Relaxed surfaces of Cd5P2I4 (C222)

Miller indices refer to the conventional cell with roughly a = 6.2 Å, b = 19.3 Å, c = 6.2 Å. A slab's termination, or an adsorbate's site, needn't be the most stable one. Unless it was free, the lattice is the bulk crystal's, which may come from another functional.

A (010) slab (20 Cd, 16 I and 8 P atoms), relaxed in r2SCAN+rVV10 with the first 26 atoms held:
44
Lattice="8.8513 0 0 0.0198 8.8513 0 0 0 33.2348" pbc="T T F"
P 0.008 2.216 11.904
P 4.427 2.21 11.904
P 4.444 6.642 11.904
P 8.863 6.635 11.904
Cd 0 0 13.025
Cd 4.426 0 13.042
Cd 0.01 4.426 13.042
Cd 4.436 4.426 13.025
I 2.21 0.15 15.103
I 2.225 4.275 15.103
I 6.646 4.576 15.103
I 6.661 8.701 15.103
Cd 6.643 2.213 16.617
Cd 2.228 6.638 16.617
I 0.155 2.21 18.131
I 4.28 2.216 18.131
I 4.591 6.636 18.131
I 8.716 6.641 18.131
Cd 0 0 20.21
Cd 4.426 0 20.193
Cd 0.01 4.426 20.193
Cd 4.436 4.426 20.21
P 2.216 0.003 21.331
P 2.22 4.423 21.331
P 6.652 4.429 21.331
P 6.655 8.848 21.331
I 2.379 0.001 8.705
I 6.472 -0.001 8.705
I 2.16 4.432 8.659
I 6.711 4.42 8.659
Cd 0 0 10.081
Cd 2.286 2.442 10.664
Cd 6.577 2.444 10.68
Cd 2.294 6.407 10.68
Cd 6.586 6.409 10.664
Cd 2.447 2.28 22.571
Cd 6.412 2.28 22.555
Cd 2.459 6.571 22.555
Cd 6.424 6.571 22.571
Cd 0 0 23.154
I 0.006 2.379 24.53
I 0.014 6.472 24.53
I 4.436 2.15 24.576
I 4.435 6.701 24.576

A (010) slab (10 Cd, 8 I and 4 P atoms), relaxed in r2SCAN+rVV10 with the first 11 atoms held:
22
Lattice="6.2518 0 0 0 6.2658 0 0 0 31.7209" pbc="T T F"
P 4.689 1.571 11.904
P 1.563 4.695 11.904
Cd 0 0 13.025
Cd 3.126 3.133 13.042
I 1.455 1.671 15.103
I 4.797 4.595 15.103
Cd 3.126 0 16.617
I 4.797 1.671 18.131
I 1.455 4.595 18.131
Cd 0 0 20.21
Cd 3.126 3.133 20.193
I 1.729 1.732 8.548
I 4.523 4.534 8.548
Cd 0 0 10.051
Cd 3.126 0 10.687
Cd 0 3.133 10.673
P 1.561 1.573 21.278
P 4.691 4.693 21.278
Cd 3.126 0 22.625
Cd 0 3.133 22.637
I 4.687 1.562 24.425
I 1.564 4.704 24.425

A (021) slab (10 Cd, 8 I and 4 P atoms), relaxed in r2SCAN+rVV10:
22
Lattice="6.2518 0 0 -3.1259 11.3197 0 0 0 24.0578" pbc="T T F"
I 1.722 0.306 7.231
P 1.514 5.01 7.737
Cd 2.478 2.836 8.195
I 1.533 9.047 8.77
Cd 3.12 6.257 9.087
Cd -3.081 11.177 9.443
Cd 0.117 4.92 9.79
I 4.755 2.208 9.94
P -1.449 6.53 10.832
Cd 0.091 8.443 11.296
I -1.412 10.993 11.69
I 1.714 3.795 12.368
Cd 3.217 6.345 12.761
P 1.677 8.258 13.225
I 4.755 1.261 14.118
Cd 3.243 9.868 14.268
Cd 0.045 3.611 14.615
Cd -0.006 8.531 14.971
I 4.659 5.741 15.287
Cd 2.478 0.632 15.863
P -1.612 9.778 16.321
I 1.722 3.162 16.826

A (041) slab (15 Cd, 12 I and 6 P atoms), relaxed in r2SCAN+rVV10 with the first 11 atoms held:
33
Lattice="6.2518 0 0 -3.1259 15.6818 0 0 0 24.9897" pbc="T T F"
I 4.581 2.246 10.957
Cd 0 0 11.162
I 1.455 13.436 11.367
Cd 3.126 7.167 12.058
P 1.563 9.096 12.106
Cd 3.126 11.029 12.136
I 1.671 4.582 12.714
I 1.671 0.425 13.376
Cd 0 9.66 13.955
P -1.563 11.593 13.985
Cd 0 13.522 14.033
I 1.512 13.171 6.881
I 1.515 8.441 7.604
P 1.396 4.2 7.895
Cd 2.478 10.992 8.009
Cd 3.048 5.784 8.736
Cd 2.388 2.268 8.957
I -1.466 15.26 8.962
I -1.467 11.121 9.586
Cd 0.058 4.688 9.943
Cd 0.028 8.551 10.219
P 4.751 6.589 10.282
I 4.503 7.312 14.757
Cd -0.009 5.163 14.875
I 4.704 2.758 15.217
Cd 2.892 11.828 15.671
P 1.673 14.015 15.819
Cd 0.129 0.234 16.081
I 1.415 9.625 16.56
Cd 2.398 2.729 17.06
I 1.652 5.419 17.135
Cd 0.018 15.017 17.262
P 1.428 0.784 18.149

A (150) slab (40 Cd, 32 I and 16 P atoms), relaxed in r2SCAN+rVV10 with the first 34 atoms held:
88
Lattice="12.5316 0 0 0 18.2526 0 0 0 27.2961" pbc="T T F"
I 1.671 17.604 11.509
I 7.937 17.604 11.509
I 4.595 10.686 12.145
I 10.861 10.686 12.145
Cd 3.133 1.847 12.411
Cd 9.399 1.847 12.411
P 1.571 3.773 12.579
P 7.837 3.773 12.579
Cd 0 12.899 12.579
Cd 6.266 12.899 12.579
Cd 3.133 5.699 12.746
Cd 9.399 5.699 12.746
I 4.595 15.112 13.012
I 10.861 15.112 13.012
I 1.671 8.195 13.648
I 7.937 8.195 13.648
Cd 0 17.431 14.04
Cd 6.266 17.431 14.04
P 4.695 1.096 14.193
P 10.961 1.096 14.193
Cd 0 3.014 14.346
Cd 6.266 3.014 14.346
I 1.671 12.25 14.738
I 7.937 12.25 14.738
I 4.595 5.333 15.374
I 10.861 5.333 15.374
Cd 3.133 14.746 15.64
Cd 9.399 14.746 15.64
Cd 0 7.546 15.808
Cd 6.266 7.546 15.808
P 1.571 16.672 15.808
P 7.837 16.672 15.808
Cd 3.133 0.346 15.975
Cd 9.399 0.346 15.975
I 7.998 0.472 7.004
P 4.537 11.718 7.335
P 10.797 11.675 7.35
Cd 12.512 10.132 8.089
Cd 6.265 10.204 8.098
I 7.775 4.728 8.161
I 1.465 4.75 8.153
I 10.859 16.088 8.479
Cd 11.877 13.443 8.621
Cd 5.487 13.593 8.561
I 4.556 16.187 8.865
Cd 6.466 0.078 9.148
Cd 2.918 6.843 9.341
Cd 9.158 6.859 9.329
Cd 3.254 10.896 9.308
Cd 9.497 10.92 9.349
P 1.647 9.012 9.433
P 7.896 9.028 9.438
I 10.778 2.238 9.728
I 4.594 2.134 9.802
Cd 11.895 18.036 10.098
I 7.866 13.513 10.322
I 1.634 13.543 10.358
Cd 6.336 4.435 10.671
Cd 0.091 4.511 10.698
P 4.732 6.371 10.961
P 10.979 6.404 10.956
Cd 6.22 8.339 11.17
Cd 12.5 8.347 11.174
I 10.925 9.83 16.283
I 4.71 9.858 16.313
I 1.667 2.854 16.91
I 7.958 2.868 16.892
P 11.081 14.156 17.358
Cd 6.073 16.002 17.369
Cd 0.08 12.196 17.535
P 4.65 14.014 17.488
Cd 6.31 12.188 17.654
Cd 0.198 16.032 17.805
I 1.707 6.987 17.936
I 7.947 6.958 17.964
Cd 8.684 9.63 18.212
Cd 2.438 9.695 18.19
Cd 5.665 2.607 18.435
Cd 11.917 2.611 18.475
I 10.84 0.054 18.617
I 4.608 0.049 18.661
Cd 9.475 12.974 18.725
Cd 2.827 13.372 19.059
P 1.378 11.422 19.498
P 7.774 11.457 19.528
I 4.638 4.618 19.793
I 10.906 4.634 19.827
I 1.615 15.754 20.234
